Relaxed point defects in Cu2STeRb2 (P21/m)

Each is one defect in a periodic cell, named by the atoms that it adds and removes. Nearby atoms may have rearranged, and its site needn't be the most stable one. Unless it was free, the lattice is the bulk crystal's, which may come from another functional.

Ni in place of one Cu atom (Cu15NiRb16S8Te8, charge +1, atomic moments summing to 1.8 μB), loosely relaxed in r2SCAN:
48
Lattice="1.7994 6.3332 -10.3021 -1.7994 6.3332 10.3021 11.6978 6.3332 0.1131" pbc="T T T"
Rb 2.529 7.938 -7.908
Rb 11.765 11.079 -7.389
S 5.471 7.916 -5.982
Te 10.974 14.247 -5.633
Cu 4.071 6.529 -5.165
Cu 4.075 9.298 -5.147
Cu 9.424 12.455 -5.054
Cu 9.433 9.694 -5.036
Te 2.509 4.74 -4.598
S 8.025 11.075 -4.227
Rb 7.259 7.913 -3.086
Rb 7.3 14.245 -3.094
Rb 1.692 7.891 -2.826
Rb 10.902 11.083 -2.243
Rb 5.333 4.773 -2.028
Rb 5.372 11.052 -2.019
S 4.576 7.918 -0.811
S 4.603 14.234 -0.804
Te 10.051 7.893 -0.459
Te 10.106 14.26 -0.472
Cu 3.165 2.906 0.041
Cu 3.195 6.533 0.03
Cu 3.204 9.321 0.01
Cu 8.485 6.102 0.082
Cu 8.507 9.702 0.097
Cu 8.539 12.48 0.106
Ni 3.227 12.911 0.057
Cu 8.504 16.014 0.088
Te 1.635 4.729 0.567
Te 1.653 11.127 0.589
S 7.078 4.716 0.89
S 7.119 11.105 0.907
Rb 6.371 7.908 2.097
Rb 6.402 14.246 2.158
Rb 0.769 7.904 2.355
Rb 10.005 11.081 2.931
Rb 4.445 4.754 3.198
Rb 4.486 11.073 3.221
S 3.677 7.912 4.328
Te 9.193 14.246 4.687
Cu 2.272 9.293 5.138
Cu 2.275 6.535 5.16
Cu 7.619 9.702 5.244
Cu 7.629 12.463 5.257
Te 0.723 4.751 5.761
S 6.225 11.083 6.08
Rb -0.15 7.92 7.472
Rb 9.1 11.071 8.045

Ni in place of one Cu atom (Cu15NiRb16S8Te8, atomic moments summing to 0.9 μB), loosely relaxed in r2SCAN:
48
Lattice="1.7994 6.3332 -10.3021 -1.7994 6.3332 10.3021 11.6978 6.3332 0.1131" pbc="T T T"
Rb 2.599 7.919 -7.984
Rb 11.804 11.089 -7.402
S 5.472 7.911 -5.958
Te 10.977 14.246 -5.646
Cu 4.057 6.528 -5.157
Cu 4.062 9.293 -5.147
Cu 9.433 9.698 -5.039
Cu 9.433 12.455 -5.043
Te 2.502 4.736 -4.574
S 8.024 11.078 -4.223
Rb 7.249 7.92 -3.065
Rb 7.269 14.244 -3.08
Rb 1.689 7.901 -2.818
Rb 10.917 11.068 -2.226
Rb 5.329 4.76 -1.996
Rb 5.339 11.085 -1.953
S 4.581 7.908 -0.817
S 4.589 14.259 -0.826
Te 10.063 7.891 -0.492
Te 10.085 14.257 -0.5
Cu 3.153 2.941 0.016
Cu 3.165 6.538 0.004
Cu 3.185 9.296 0.005
Ni 3.223 12.905 0.042
Cu 8.501 6.109 0.092
Cu 8.538 9.693 0.118
Cu 8.549 12.463 0.115
Cu 8.51 16.023 0.094
Te 1.615 4.752 0.6
Te 1.64 11.104 0.578
S 7.095 4.728 0.914
S 7.147 11.084 0.942
Rb 6.357 7.907 2.083
Rb 6.364 14.239 2.103
Rb 0.785 7.934 2.325
Rb 10.033 11.076 2.93
Rb 4.437 4.744 3.181
Rb 4.461 11.078 3.187
S 3.675 7.911 4.329
Te 9.191 14.249 4.666
Cu 2.263 9.29 5.14
Cu 2.264 6.536 5.151
Cu 7.628 9.702 5.252
Cu 7.633 12.465 5.258
Te 0.718 4.749 5.76
S 6.226 11.084 6.077
Rb -0.121 7.899 7.527
Rb 9.116 11.078 8.068

Ni in place of one Cu atom (Cu39NiRb40S20Te20, charge -1), relaxed in r2SCAN:
120
Lattice="1.7994 12.6663 -10.3021 -13.4973 0 10.189 10.7981 12.6663 5.2642" pbc="T T T"
Rb 2.747 14.192 -8.085
Rb 0.182 11.116 -7.512
Rb 6.228 17.377 -7.135
Te -0.721 14.247 -5.751
Cu -2.279 12.469 -5.148
Cu 4.059 12.873 -5.11
Cu 4.044 15.639 -5.126
Cu 9.435 22.37 -5.038
Te 2.511 11.075 -4.533
Te 2.501 17.432 -4.533
S -3.676 11.085 -4.322
S 8.024 17.418 -4.212
Rb -4.473 14.249 -3.174
Rb 7.265 20.587 -3.074
Rb 1.699 7.9 -2.81
Rb 1.681 14.247 -2.821
Rb -0.736 4.716 -2.329
Rb -0.794 11.08 -2.332
Rb -0.799 17.412 -2.34
Rb -6.442 11.136 -1.99
Rb 5.352 11.084 -1.972
Rb 5.345 17.412 -1.967
S -7.082 14.267 -1.012
S 4.579 14.25 -0.815
S 4.586 20.573 -0.827
Te -1.599 7.899 -0.615
Te -1.608 14.256 -0.599
Te 10.081 20.593 -0.486
Cu -8.515 9.275 -0.116
Ni -8.474 12.961 -0.122
Cu -3.158 6.131 0.01
Cu 3.192 6.563 0.009
Cu 3.182 9.302 0.006
Cu -3.138 9.688 0.001
Cu -3.147 12.464 0.01
Cu 3.18 12.866 0.007
Cu 3.17 15.628 0.005
Cu -3.169 16.029 0.014
Cu -3.168 18.799 -0.001
Cu 3.182 19.198 0.005
Cu 3.177 21.955 -0.01
Cu 8.54 16.038 0.117
Cu 8.53 18.807 0.125
Cu 8.528 22.379 0.108
Te -10.013 11.127 0.397
Te 1.67 4.753 0.59
Te 1.626 11.083 0.608
Te 1.622 17.42 0.602
S -4.567 4.757 0.835
S -4.524 11.066 0.843
S -4.56 17.422 0.838
S 7.136 11.084 0.945
S 7.132 17.416 0.939
Rb -5.46 14.219 1.872
Rb -5.356 7.939 1.957
Rb 6.373 14.249 2.081
Rb 6.344 20.62 2.094
Rb 0.796 7.89 2.319
Rb 0.783 14.253 2.338
Rb 0.802 20.618 2.361
Rb -1.628 4.704 2.799
Rb -1.674 11.086 2.82
Rb -1.688 17.415 2.812
Rb -7.326 11.141 2.962
Rb -7.266 4.756 3.082
Rb 4.451 11.073 3.194
Rb 4.452 17.419 3.198
S -8.027 7.927 4.203
S 3.674 7.909 4.333
S 3.677 14.243 4.327
S -8.021 14.261 4.302
S 3.698 20.556 4.319
Te -2.514 7.919 4.546
Te -2.535 14.25 4.532
Te -2.522 20.579 4.542
Te 9.169 14.252 4.673
Cu -9.435 6.543 5.017
Cu -9.428 9.307 5.03
Cu -9.428 2.959 5.05
Cu -4.073 3.369 5.144
Cu -4.066 6.133 5.133
Cu -4.087 9.701 5.115
Cu -4.095 12.465 5.108
Cu -4.076 16.04 5.139
Cu -4.075 18.799 5.149
Cu 2.27 6.53 5.156
Cu 2.268 9.29 5.152
Cu 2.276 12.863 5.152
Cu 2.271 15.622 5.153
Cu 2.284 19.197 5.158
Cu 7.621 12.465 5.264
Cu 7.623 16.04 5.263
Te -10.979 4.752 5.624
Te 0.723 17.414 5.745
Te 0.724 11.081 5.753
S -5.5 11.081 5.922
S -5.471 4.758 5.963
S 6.227 11.077 6.092
Rb -6.252 7.903 7.098
Rb -6.211 14.245 7.128
Rb 5.467 14.253 7.23
Rb -0.078 20.664 7.428
Rb -0.121 7.925 7.502
Rb -0.118 14.25 7.502
Rb -2.611 11.086 7.935
Rb -2.57 17.431 7.966
Rb -8.202 4.707 8.265
Rb 3.539 11.091 8.361
S -8.899 7.939 9.364
S 2.775 14.258 9.465
Te -3.413 7.915 9.703
Te -3.394 14.251 9.738
Cu -10.34 2.86 10.245
Cu -4.96 9.701 10.313
Cu -4.955 12.466 10.317
Cu 1.38 12.875 10.305
Te -0.184 11.079 10.829
Rb -7.141 7.9 12.264
Rb -0.95 14.193 12.746
Rb -3.43 11.101 13.136
